Relaxed structures: In0.25Al0.75P/GaAs0.5P0.5 on Al0.9375Ga0.0625P(110)

Each layer is strained to the substrate's lattice, and an alloy is one quasirandom cell.

Bulk In0.25Al0.75P, strained in its (110) plane (12 Al, 4 In and 16 P atoms), relaxed in r2SCAN+rVV10:
32
Lattice="7.7244 0 0 0 10.924 0 0 0 7.969" pbc="T T T"
In 7.701 0 0.941
P 5.794 4.148 0.887
P 1.931 4.169 0.896
Al 3.875 5.496 0.948
P 2.025 9.522 0.888
Al 7.712 5.5 0.952
P 5.698 9.43 0.992
Al 3.884 10.908 0.951
P 3.863 1.173 2.985
In 1.955 2.781 3.002
In 5.77 2.782 3.004
P 3.955 6.703 2.993
P 7.633 6.726 2.989
In 1.944 8.192 3.011
Al 5.78 8.168 3.006
P 0 1.263 3.089
Al 3.874 5.505 5.02
Al 7.711 5.505 5.025
P 5.791 9.515 4.994
Al 3.881 10.91 5.024
Al 7.704 10.907 5.03
P 1.94 4.195 5.081
P 5.782 4.174 5.093
P 1.931 9.607 5.098
P 7.717 1.463 6.866
P 3.876 1.372 6.972
Al 1.952 2.77 6.957
Al 5.776 2.767 6.959
P 3.863 6.836 6.96
P 7.723 6.859 6.974
Al 1.944 8.182 6.958
Al 5.779 8.185 6.962

Bulk GaAs0.5P0.5, strained in its (110) plane (8 As, 16 Ga and 8 P atoms), relaxed in r2SCAN+rVV10:
32
Lattice="7.7244 0 0 0 10.924 0 0 0 7.899" pbc="T T T"
Ga 3.912 0.006 1.039
As 1.947 4.112 1.004
As 5.778 4.108 1.001
Ga 7.723 5.52 1.041
Ga 3.866 5.568 0.988
As 1.945 9.526 1
P 5.777 9.524 1.002
Ga 7.673 10.884 0.989
P 3.879 1.332 2.978
As 7.71 1.334 2.977
Ga 1.983 2.691 2.965
Ga 5.744 2.74 3.014
P 3.876 6.843 2.976
P 7.71 6.846 2.978
Ga 1.933 8.156 3.012
Ga 5.79 8.202 2.965
As 1.945 4.112 4.922
P 5.777 4.115 4.92
Ga 3.91 5.521 4.934
Ga 7.675 5.473 4.885
P 1.946 9.527 4.921
P 5.779 9.525 4.923
Ga 7.723 10.836 4.934
Ga 3.866 10.883 4.887
As 3.878 1.33 6.898
As 7.708 1.333 6.896
Ga 1.933 2.74 6.911
Ga 5.79 2.789 6.858
P 3.878 6.843 6.897
As 7.711 6.84 6.898
Ga 1.981 8.202 6.859
Ga 5.745 8.247 6.91

A superlattice of the two layers (24 Al, 16 As, 32 Ga, 8 In and 48 P atoms), relaxed in r2SCAN:
128
Lattice="7.7244 0 0 0 10.924 0 0 0 31.736" pbc="T T T"
P 5.786 4.15 0.884
P 1.94 4.18 0.935
P 2.029 9.487 0.88
Al 3.879 5.506 0.954
Al 7.709 5.474 1.014
P 5.691 9.387 1.032
Al 3.888 10.857 1.032
In 7.693 10.87 1.007
P 3.86 1.149 3.035
In 1.958 2.762 3.021
In 5.766 2.759 2.996
P 3.953 6.673 3.02
P 7.632 6.7 3.039
Al 5.776 8.129 3.041
In 1.944 8.164 3.015
P 0.001 1.245 3.127
Al 3.873 5.472 5.047
P 5.792 9.49 5.019
P 5.781 4.139 5.104
P 1.94 4.164 5.11
Al 7.71 5.471 5.062
P 1.929 9.578 5.11
Al 3.88 10.881 5.063
Al 7.704 10.885 5.065
P 7.716 1.432 6.905
P 3.875 1.344 7.002
Al 1.951 2.738 6.982
Al 5.776 2.738 6.976
P 3.863 6.81 6.984
P 7.722 6.833 7.001
Al 1.943 8.155 6.975
Al 5.779 8.159 6.984
P 1.931 4.143 8.882
P 5.793 4.12 8.873
Al 3.875 5.468 8.94
Al 7.711 5.47 8.941
P 2.024 9.493 8.877
Al 3.882 10.879 8.941
P 5.696 9.401 8.982
In 7.699 10.899 8.956
P 3.861 1.155 10.965
In 1.957 2.768 10.993
In 5.768 2.765 10.998
P 3.955 6.658 10.995
P 7.632 6.692 10.975
Al 5.777 8.126 10.985
In 1.945 8.154 10.996
P 0.002 1.25 11.101
Al 3.879 5.481 13.043
Al 7.707 5.484 13.017
P 5.793 9.486 12.951
Al 3.884 10.874 12.987
Al 7.702 10.874 13.029
P 5.789 4.142 13.103
P 1.934 4.172 13.081
P 1.931 9.58 13.073
P 3.875 1.348 14.908
P 7.712 1.349 14.93
Al 1.932 2.695 14.912
Al 5.793 2.706 14.947
P 7.715 6.857 14.948
Al 1.932 8.178 14.947
Al 5.792 8.215 14.947
P 3.871 6.866 14.956
Ga 7.679 0.015 16.873
Ga 3.907 0.051 16.898
As 1.94 4.104 16.898
As 5.785 4.111 16.934
Ga 0.001 5.544 16.918
Ga 3.862 5.559 16.923
As 1.939 9.562 16.936
P 5.785 9.564 16.897
P 3.882 1.356 18.867
As 7.708 1.361 18.884
Ga 1.98 2.717 18.88
Ga 5.746 2.77 18.95
P 3.875 6.869 18.889
P 7.71 6.87 18.867
Ga 1.933 8.189 18.938
Ga 5.79 8.236 18.868
As 1.946 4.14 20.835
P 5.775 4.146 20.847
Ga 7.675 5.503 20.787
P 5.78 9.547 20.836
P 1.948 9.553 20.846
Ga 3.868 10.909 20.787
Ga 7.723 10.86 20.837
Ga 3.908 5.552 20.851
As 3.878 1.357 22.806
As 7.708 1.362 22.797
Ga 1.934 2.769 22.826
Ga 5.79 2.817 22.778
P 3.878 6.869 22.814
As 7.713 6.863 22.81
Ga 1.981 8.227 22.782
Ga 5.747 8.27 22.827
As 1.948 4.136 24.825
As 5.779 4.134 24.82
Ga 3.867 5.594 24.804
As 1.943 9.558 24.814
P 5.779 9.553 24.817
Ga 7.671 10.913 24.786
Ga 3.912 0.034 24.853
Ga 7.723 5.548 24.86
P 3.882 1.352 26.802
As 7.709 1.351 26.777
Ga 1.983 2.707 26.783
Ga 5.747 2.761 26.826
P 3.876 6.887 26.78
P 7.711 6.879 26.798
Ga 1.932 8.197 26.829
Ga 5.792 8.242 26.792
Ga 3.866 -0.001 28.731
As 1.953 4.134 28.734
P 5.77 4.151 28.718
Ga 3.904 5.547 28.716
Ga 7.682 5.496 28.699
P 1.95 9.557 28.749
Ga 0.002 10.87 28.747
P 5.779 9.555 28.769
As 7.712 1.442 30.65
Ga 5.772 2.849 30.667
P 3.87 6.814 30.702
As 7.721 6.842 30.729
Ga 1.993 8.202 30.669
Ga 5.735 8.213 30.723
As 3.883 1.353 30.77
Ga 1.957 2.809 30.761
